Relaxed structures: F-43m BAs(110) on Cmc21 Si2N2O(110)

3 cells of BAs(110) on 2 of Si2N2O(110), with [001] along [001]; the film is strained by +2.9% and +1.4% in the plane and −0.4% along its normal. The learned potential PET-MAD placed the film on the substrate, for up to three pairs of terminations. DFT then relaxed up to 6 Å on each side of the interface, with the rest of the substrate held and the rest of the film rigid, and the same atoms of each slab alone.

The interface (42 As, 42 B, 32 N, 16 O and 32 Si atoms), relaxed in r2SCAN+rVV10:
164
Lattice="4.8488 0 0 0 10.4348 0 0 0 56" pbc="T T F"
N 0.728 2.259 7.613
N 0.728 7.476 7.613
Si 2.231 2.621 8.03
Si 2.231 7.838 8.03
O 2.815 4.103 8.14
O 2.815 9.321 8.14
N 3.181 1.462 8.772
N 3.181 6.679 8.772
Si 0.028 1.683 9.013
Si 0.028 6.901 9.013
Si 2.426 0.007 9.292
Si 2.426 5.224 9.292
N 0.745 0.19 9.581
N 0.745 5.407 9.581
O 0.22 2.77 10.248
O 0.22 7.987 10.248
Si 4.846 4.314 10.698
Si 4.846 9.531 10.698
N 3.168 4.71 10.757
N 3.168 9.927 10.757
N 0.747 4.506 12.237
N 0.747 9.723 12.237
Si 2.42 4.879 12.3
Si 2.42 10.097 12.3
O 2.679 1.174 12.831
O 2.679 6.391 12.831
N 3.174 3.775 13.391
N 3.174 8.992 13.391
Si 4.848 4.005 13.707
Si 4.848 9.223 13.707
Si 2.423 2.328 13.945
Si 2.423 7.545 13.945
N 0.749 2.558 14.261
N 0.749 7.776 14.261
O 0.255 5.16 14.822
O 0.255 10.377 14.822
Si 4.848 1.455 15.357
N 3.174 1.84 15.422
Si 4.848 6.672 15.357
N 3.174 7.058 15.422
N 0.749 1.605 16.899
N 0.749 6.823 16.899
Si 2.423 1.991 16.964
Si 2.423 7.208 16.964
O 2.679 3.503 17.499
O 2.679 8.721 17.499
N 3.174 0.887 18.06
N 3.174 6.105 18.06
Si 4.848 1.118 18.376
Si 4.848 6.335 18.376
Si 2.423 4.658 18.614
Si 2.423 9.875 18.614
N 0.749 4.888 18.93
N 0.749 10.106 18.93
O 0.255 2.272 19.49
O 0.255 7.489 19.49
Si 4.843 3.785 19.988
N 3.187 4.208 20.075
Si 0.009 8.999 20.056
N 3.177 9.41 20.133
N 0.772 3.866 21.491
Si 2.423 4.254 21.61
N 0.762 9.094 21.622
Si 2.449 9.419 21.712
O 2.668 5.666 22.352
O 2.748 0.388 22.498
N 3.186 3.021 22.521
N 3.207 8.248 22.731
Si 4.822 3.32 22.889
Si 0 8.562 23.103
Si 2.45 1.737 23.338
Si 2.47 6.863 23.44
N 0.773 1.944 23.546
N 0.786 7.127 23.686
O 0.007 4.546 23.884
O 0.037 9.816 24.176
Si 4.827 0.923 24.678
Si 0.027 5.915 24.725
N 3.285 1.699 24.914
N 3.269 6.474 24.955
B 2.712 2.331 26.156
As 1.383 4.726 26.372
B 2.646 6.413 26.355
As 1.337 8.03 26.508
As 1.251 0.981 26.623
B 2.275 9.688 26.882
As 3.759 2.822 27.995
B 0.148 4.582 28.053
As 3.799 6.307 28.076
B 0.049 1.097 28.231
B 0.119 8.029 28.186
As 3.796 9.758 28.168
B 2.532 2.829 29.74
As 1.337 1.092 29.826
As 1.327 4.548 29.766
B 2.546 6.285 29.762
As 1.344 8.023 29.821
B 2.502 9.767 29.824
B 0.112 1.076 31.47
As 3.76 2.816 31.47
B 0.112 4.554 31.47
As 3.76 6.294 31.47
B 0.112 8.033 31.47
As 3.76 9.772 31.47
As 1.335 1.076 33.154
B 2.536 2.815 33.154
As 1.335 4.555 33.154
B 2.536 6.293 33.154
As 1.335 8.033 33.154
B 2.536 9.772 33.154
B 0.112 1.076 34.839
As 3.76 2.816 34.838
B 0.112 4.554 34.839
As 3.76 6.294 34.838
B 0.112 8.033 34.839
As 3.76 9.772 34.838
As 1.335 1.076 36.522
B 2.536 2.815 36.523
As 1.335 4.555 36.522
B 2.536 6.293 36.523
As 1.335 8.033 36.522
B 2.536 9.772 36.523
B 0.112 1.076 38.207
As 3.76 2.816 38.207
B 0.112 4.554 38.207
As 3.76 6.294 38.207
B 0.112 8.033 38.207
As 3.76 9.772 38.207
As 1.335 1.076 39.891
B 2.536 2.815 39.891
As 1.335 4.555 39.891
B 2.536 6.293 39.891
As 1.335 8.033 39.891
B 2.536 9.772 39.891
B 0.112 1.076 41.576
As 3.76 2.816 41.575
B 0.112 4.554 41.576
As 3.76 6.294 41.575
B 0.112 8.033 41.576
As 3.76 9.772 41.575
As 1.335 1.076 43.26
B 2.536 2.815 43.26
As 1.335 4.555 43.26
B 2.536 6.293 43.26
As 1.335 8.033 43.26
B 2.536 9.772 43.26
B 0.102 1.076 44.931
As 3.751 2.817 44.94
B 0.102 4.554 44.931
As 3.751 6.295 44.94
B 0.102 8.032 44.931
As 3.751 9.774 44.94
As 1.372 1.078 46.629
B 2.535 2.815 46.632
As 1.372 4.556 46.629
B 2.535 6.293 46.632
As 1.372 8.034 46.629
B 2.535 9.771 46.632
B 4.698 1.08 47.916
B 4.698 4.558 47.916
B 4.698 8.037 47.916
As 3.709 2.817 48.416
As 3.709 6.295 48.416
As 3.709 9.774 48.416

The strained slab of F-43m BAs(110) alone (42 As and 42 B atoms), relaxed in r2SCAN+rVV10:
84
Lattice="4.8488 0 0 0 10.4348 0 0 0 35.84" pbc="T T F"
As 1.266 1.072 6.859
As 1.265 4.55 6.859
As 1.264 8.028 6.859
B 2.254 2.811 7.379
B 2.252 6.289 7.38
B 2.253 9.766 7.38
B 0.104 1.072 8.658
As 3.788 2.811 8.661
B 0.103 4.55 8.658
As 3.787 6.289 8.661
B 0.103 8.028 8.659
As 3.788 9.768 8.661
As 1.323 1.073 10.338
As 1.323 4.551 10.338
As 1.323 8.029 10.338
B 2.516 2.812 10.352
B 2.517 6.29 10.352
B 2.517 9.768 10.352
B 0.102 1.072 12.025
As 3.75 2.812 12.025
B 0.102 4.551 12.025
As 3.75 6.29 12.025
B 0.102 8.029 12.025
As 3.75 9.768 12.025
As 1.326 1.073 13.709
B 2.527 2.811 13.71
As 1.326 4.551 13.709
B 2.527 6.29 13.71
As 1.326 8.029 13.709
B 2.527 9.768 13.71
B 0.102 1.072 15.394
As 3.75 2.812 15.393
B 0.102 4.551 15.394
As 3.75 6.29 15.393
B 0.102 8.029 15.394
As 3.75 9.768 15.393
As 1.326 1.073 17.078
B 2.527 2.811 17.078
As 1.326 4.551 17.078
B 2.527 6.29 17.078
As 1.326 8.029 17.078
B 2.527 9.768 17.078
B 0.102 1.072 18.762
As 3.75 2.812 18.762
B 0.102 4.551 18.762
As 3.75 6.29 18.762
B 0.102 8.029 18.762
As 3.75 9.768 18.762
As 1.326 1.073 20.446
B 2.527 2.811 20.447
As 1.326 4.551 20.446
B 2.527 6.29 20.447
As 1.326 8.029 20.446
B 2.527 9.768 20.447
B 0.102 1.072 22.131
As 3.75 2.812 22.131
B 0.102 4.551 22.131
As 3.75 6.29 22.131
B 0.102 8.029 22.131
As 3.75 9.768 22.131
As 1.326 1.073 23.815
B 2.527 2.811 23.815
As 1.326 4.551 23.815
B 2.527 6.29 23.815
As 1.326 8.029 23.815
B 2.527 9.768 23.815
B 0.093 1.072 25.486
As 3.742 2.813 25.495
B 0.093 4.55 25.486
As 3.742 6.291 25.495
B 0.093 8.028 25.486
As 3.742 9.77 25.495
As 1.362 1.074 27.184
B 2.525 2.811 27.187
As 1.362 4.552 27.184
B 2.525 6.289 27.187
As 1.362 8.03 27.184
B 2.525 9.768 27.187
B 4.688 1.076 28.472
B 4.688 4.554 28.472
B 4.688 8.033 28.472
As 3.7 2.813 28.971
As 3.7 6.291 28.971
As 3.7 9.77 28.971
